Relaxed structures: Fd-3m C(110) on I4/mcm Ba3SiO5(001)

6 cells of C(110) on 1 of Ba3SiO5(001), with [001] along [100]; the film is strained by +1.9% and −3.9% in the plane and +0.0% along its normal. The learned potential PET-MAD placed the film on the substrate, for up to three pairs of terminations. DFT then relaxed up to 6 Å on each side of the interface, with the rest of the substrate held and the rest of the film rigid, and the same atoms of each slab alone.

The interface (Ba24C132H12O40Si8), relaxed in r2SCAN+rVV10:
216
Lattice="7.2517 0 0 0 7.2517 0 0 0 51.2" pbc="T T F"
Ba 6.087 1.927 6.628
Ba 1.157 5.317 6.624
O 7.238 7.24 6.565
O 0.989 2.771 8.241
O 6.267 4.454 8.224
O 4.512 1.065 8.332
O 2.743 6.19 8.319
Si 0.001 3.621 9.226
Si 3.626 7.249 9.203
Ba 0.002 0.002 9.349
Ba 3.626 3.628 9.298
O 2.65 0.859 10.236
O 6.375 2.658 10.236
O 0.876 4.599 10.224
O 4.601 6.378 10.23
O 0 0 12.038
Ba 4.944 1.318 12.038
Ba 1.318 2.308 12.038
O 3.626 3.626 12.038
Ba 5.934 4.944 12.038
Ba 2.308 5.934 12.038
O 2.697 0.929 13.865
O 6.323 2.697 13.865
O 0.929 4.555 13.865
O 4.555 6.323 13.865
Ba 0 0 14.848
Si 3.626 0 14.848
Si 0 3.626 14.848
Ba 3.626 3.626 14.848
O 4.555 0.929 15.832
O 0.929 2.697 15.832
O 6.323 4.555 15.832
O 2.697 6.323 15.832
O 0 0 17.659
Ba 2.308 1.318 17.659
Ba 5.934 2.308 17.659
O 3.626 3.626 17.659
Ba 1.318 4.944 17.659
Ba 4.944 5.934 17.659
O 4.555 0.929 19.485
O 0.929 2.697 19.485
O 6.323 4.555 19.485
O 2.697 6.323 19.485
Ba 0 0 20.469
Si 3.626 0 20.469
Si 0 3.626 20.469
Ba 3.626 3.626 20.469
O 2.697 0.929 21.453
O 6.323 2.697 21.453
O 0.929 4.555 21.453
O 4.555 6.323 21.453
O 7.237 0.018 23.346
Ba 4.91 1.327 23.286
Ba 1.305 2.334 23.341
O 3.604 3.618 23.34
Ba 5.935 4.915 23.27
Ba 2.315 5.932 23.288
O 4.553 6.317 25.027
O 2.675 0.868 25.148
O 6.264 2.769 25.071
O 0.888 4.584 25.066
Ba 7.19 7.236 25.913
Ba 3.662 3.644 26.08
Si 7.217 3.666 26.099
Si 3.658 7.196 26.09
O 0.933 2.642 26.918
O 6.274 4.666 26.982
O 4.603 0.862 27.058
O 2.813 6.234 27.112
Ba 2.177 1.321 28.599
Ba 5.031 5.923 28.804
O 3.67 3.482 29.322
C 3.204 3.357 30.517
C 3.709 1.002 31.208
C 2.822 2.179 31.156
C 3.843 5.808 31.311
C 3.067 7 31.269
C 0.088 1.129 31.393
C 6.619 2.342 31.403
C 0.105 3.529 31.43
C 6.634 4.731 31.415
C 0.108 5.928 31.409
C 6.657 7.153 31.385
C 3.295 4.456 31.523
C 5.462 2.384 32.337
C 1.165 1.088 32.432
C 4.689 1.13 32.382
C 2.044 2.294 32.449
C 1.213 5.888 32.406
C 2.02 7.108 32.392
C 5.587 7.184 32.434
C 1.185 3.497 32.462
C 4.602 3.665 32.489
C 2.108 4.651 32.5
C 5.592 4.759 32.498
C 4.763 5.966 32.483
C 0.196 1.112 33.719
C 3.819 1.115 33.712
C 2.921 2.316 33.729
C 6.528 2.335 33.722
C 0.201 3.522 33.733
C 6.557 4.735 33.739
C 0.214 5.936 33.726
C 3.832 5.956 33.75
C 2.929 7.152 33.715
C 6.552 7.161 33.719
C 3.815 3.54 33.772
C 2.922 4.738 33.79
C 1.107 1.113 34.988
C 4.733 1.113 34.988
C 2.014 2.321 34.988
C 5.64 2.321 34.988
C 1.107 3.53 34.988
C 4.733 3.53 34.988
C 2.014 4.739 34.988
C 5.64 4.739 34.988
C 1.107 5.947 34.988
C 4.733 5.947 34.988
C 2.014 7.156 34.988
C 5.64 7.156 34.988
C 0.202 1.113 36.246
C 3.827 1.113 36.246
C 2.92 2.321 36.246
C 6.546 2.321 36.246
C 0.202 3.53 36.246
C 3.827 3.53 36.246
C 2.92 4.739 36.246
C 6.546 4.739 36.246
C 0.202 5.947 36.246
C 3.827 5.947 36.246
C 2.92 7.156 36.246
C 6.546 7.156 36.246
C 1.107 1.113 37.505
C 4.733 1.113 37.505
C 2.014 2.321 37.505
C 5.64 2.321 37.505
C 1.107 3.53 37.505
C 4.733 3.53 37.505
C 2.014 4.739 37.505
C 5.64 4.739 37.505
C 1.107 5.947 37.505
C 4.733 5.947 37.505
C 2.014 7.156 37.505
C 5.64 7.156 37.505
C 0.202 1.113 38.763
C 3.827 1.113 38.763
C 2.92 2.321 38.763
C 6.546 2.321 38.763
C 0.202 3.53 38.763
C 3.827 3.53 38.763
C 2.92 4.739 38.763
C 6.546 4.739 38.763
C 0.202 5.947 38.763
C 3.827 5.947 38.763
C 2.92 7.156 38.763
C 6.546 7.156 38.763
C 1.107 1.113 40.021
C 4.733 1.113 40.021
C 2.014 2.321 40.021
C 5.64 2.321 40.021
C 1.107 3.53 40.021
C 4.733 3.53 40.021
C 2.014 4.739 40.021
C 5.64 4.739 40.021
C 1.107 5.947 40.021
C 4.733 5.947 40.021
C 2.014 7.156 40.021
C 5.64 7.156 40.021
C 0.202 1.113 41.274
C 3.828 1.113 41.274
C 2.919 2.321 41.274
C 6.545 2.321 41.274
C 0.202 3.53 41.274
C 3.828 3.53 41.274
C 2.919 4.739 41.274
C 6.545 4.739 41.274
C 0.202 5.947 41.274
C 3.828 5.947 41.274
C 2.919 7.156 41.274
C 6.545 7.156 41.274
C 1.11 1.113 42.529
C 4.736 1.113 42.529
C 2.012 2.321 42.529
C 5.638 2.321 42.529
C 1.11 3.53 42.529
C 4.736 3.53 42.529
C 2.012 4.739 42.529
C 5.638 4.739 42.529
C 1.11 5.947 42.529
C 4.736 5.947 42.529
C 2.012 7.156 42.529
C 5.638 7.156 42.529
C 0.184 1.113 43.751
C 3.81 1.113 43.751
C 2.938 2.321 43.751
C 6.564 2.321 43.751
C 0.184 3.53 43.751
C 3.81 3.53 43.751
C 2.938 4.739 43.751
C 6.564 4.739 43.751
C 0.184 5.947 43.751
C 3.81 5.947 43.751
C 2.938 7.156 43.751
C 6.564 7.156 43.751
H 0.776 1.114 44.669
H 4.402 1.114 44.669
H 2.348 2.322 44.67
H 5.974 2.322 44.67
H 0.776 3.531 44.669
H 4.402 3.531 44.669
H 2.348 4.74 44.67
H 5.974 4.74 44.67
H 0.776 5.948 44.669
H 4.402 5.948 44.669
H 2.348 7.157 44.67
H 5.974 7.157 44.67
